Relaxed crystal structures

BeNi2OF4 (I41/amd), relaxed in r2SCAN+U:
{"group": "I4_1/amd", "origin": 2, "cell": {"a": 5.472, "c": 11.791}, "sites": [["Ni", "8c", 0, 0, 0], ["O", "4a", 0, 0.75, 0.125], ["Be", "4b", 0, 0.25, 0.375], ["F", "16h", 0, 0.4918, 0.3083]]}

Ni3(OH)2F4 (Pmn21), relaxed in r2SCAN+U:
{"group": "Pmn2_1", "cell": {"a": 9.159, "b": 4.513, "c": 4.945}, "sites": [["Ni", "2a", 0, 0.7561, 0], ["Ni", "4b", 0.3329, 0.7622, 0.0138], ["O", "4b", 0.3326, 0.9977, 0.3613], ["H", "4b", 0.3339, 0.8278, 0.4827], ["F", "2a", 0, 0.0136, 0.3419], ["F", "2a", 0, 0.4836, 0.6716], ["F", "4b", 0.3338, 0.498, 0.6705]]}

NiFe2O2F4 (P42/mnm), relaxed in r2SCAN+U:
{"group": "P4_2/mnm", "cell": {"a": 4.629, "c": 9.3}, "sites": [["Ni", "2a", 0, 0, 0], ["Fe", "4e", 0, 0, 0.3522], ["O", "4f", 0.3007, 0.3007, 0], ["F", "8j", 0.3046, 0.3046, 0.3237]]}

Ni2GaOF5 (I41md), relaxed in r2SCAN+U:
{"group": "I4_1md", "cell": {"a": 6.541, "c": 18.345}, "sites": [["Ni", "4a", 0, 0, 0], ["Ni", "4a", 0, 0, 0.1652], ["Ni", "4a", 0, 0, 0.333], ["Ni", "4a", 0, 0, 0.5025], ["Ga", "4a", 0, 0, 0.6793], ["Ga", "4a", 0, 0, 0.8266], ["O", "8b", 0, 0.3034, 0.0025], ["F", "8b", 0, 0.3094, 0.1592], ["F", "8b", 0, 0.2987, 0.3351], ["F", "8b", 0, 0.302, 0.4993], ["F", "8b", 0, 0.3014, 0.6672], ["F", "8b", 0, 0.312, 0.8418]]}

Hg2Ni2OF6 (Fd-3m), relaxed in r2SCAN+U:
{"group": "Fd-3m", "origin": 2, "cell": {"a": 10.363}, "sites": [["Hg", "16d", 0.5, 0.5, 0.5], ["Ni", "16c", 0, 0, 0], ["F", "48f", 0.324, 0.125, 0.125], ["O", "8b", 0.375, 0.375, 0.375]]}

Ni2InOF5 (I41md), relaxed in r2SCAN+U:
{"group": "I4_1md", "cell": {"a": 6.73, "c": 19.137}, "sites": [["Ni", "4a", 0, 0, 0], ["Ni", "4a", 0, 0, 0.1624], ["Ni", "4a", 0, 0, 0.3253], ["Ni", "4a", 0, 0, 0.4922], ["In", "4a", 0, 0, 0.6707], ["In", "4a", 0, 0, 0.826], ["O", "8b", 0, 0.2895, 0.9977], ["F", "8b", 0, 0.3005, 0.1627], ["F", "8b", 0, 0.2993, 0.3331], ["F", "8b", 0, 0.303, 0.4942], ["F", "8b", 0, 0.3163, 0.6589], ["F", "8b", 0, 0.3195, 0.8276]]}

Ni2FeOF5 (I41md), relaxed in r2SCAN+U:
{"group": "I4_1md", "cell": {"a": 6.576, "c": 18.526}, "sites": [["Ni", "4a", 0, 0, 0], ["Ni", "4a", 0, 0, 0.1657], ["Ni", "4a", 0, 0, 0.3326], ["Ni", "4a", 0, 0, 0.5009], ["Fe", "4a", 0, 0, 0.678], ["Fe", "4a", 0, 0, 0.8261], ["O", "8b", 0, 0.3018, 0.0014], ["F", "8b", 0, 0.3046, 0.163], ["F", "8b", 0, 0.3001, 0.3343], ["F", "8b", 0, 0.3021, 0.4997], ["F", "8b", 0, 0.3045, 0.6664], ["F", "8b", 0, 0.3085, 0.8372]]}

Ni2GaOF5 (I41md), relaxed in r2SCAN:
{"group": "I4_1md", "cell": {"a": 6.525, "c": 18.327}, "sites": [["Ni", "4a", 0, 0, 0], ["Ni", "4a", 0, 0, 0.1652], ["Ni", "4a", 0, 0, 0.333], ["Ni", "4a", 0, 0, 0.5023], ["Ga", "4a", 0, 0, 0.6792], ["Ga", "4a", 0, 0, 0.8265], ["O", "8b", 0, 0.3029, 0.0024], ["F", "8b", 0, 0.3092, 0.1594], ["F", "8b", 0, 0.299, 0.335], ["F", "8b", 0, 0.3021, 0.4993], ["F", "8b", 0, 0.3021, 0.6671], ["F", "8b", 0, 0.3122, 0.8415]]}

Ni2GaOF5 (Pmn21), relaxed in r2SCAN+U:
{"group": "Pmn2_1", "cell": {"a": 3.06, "b": 13.782, "c": 4.646}, "sites": [["Ga", "2a", 0, 0.0646, 0], ["Ni", "2a", 0, 0.7553, -0.0262], ["Ni", "2a", 0, 0.4149, -0.027], ["O", "2a", 0, 0.9821, 0.6823], ["F", "2a", 0, 0.1813, 0.26], ["F", "2a", 0, 0.8545, 0.2924], ["F", "2a", 0, 0.6512, 0.6729], ["F", "2a", 0, 0.5189, 0.2735], ["F", "2a", 0, 0.3114, 0.6698]]}

Ni2GaOF5 (Pca21), relaxed in r2SCAN+U:
{"group": "Pca2_1", "cell": {"a": 5.628, "b": 13.518, "c": 5.067}, "sites": [["Ga", "4a", 0.9019, 0.9353, 0.25], ["Ni", "4a", 0.9004, 0.2453, 0.2564], ["Ni", "4a", 0.9006, 0.5851, 0.2568], ["O", "4a", 0.1362, 0.0084, 0.417], ["F", "4a", 0.1365, 0.3356, 0.4231], ["F", "4a", 0.1417, 0.6736, 0.4291], ["F", "4a", 0.1176, 0.8312, 0.1036], ["F", "4a", 0.1328, 0.1601, 0.0605], ["F", "4a", 0.1362, 0.4947, 0.0887]]}
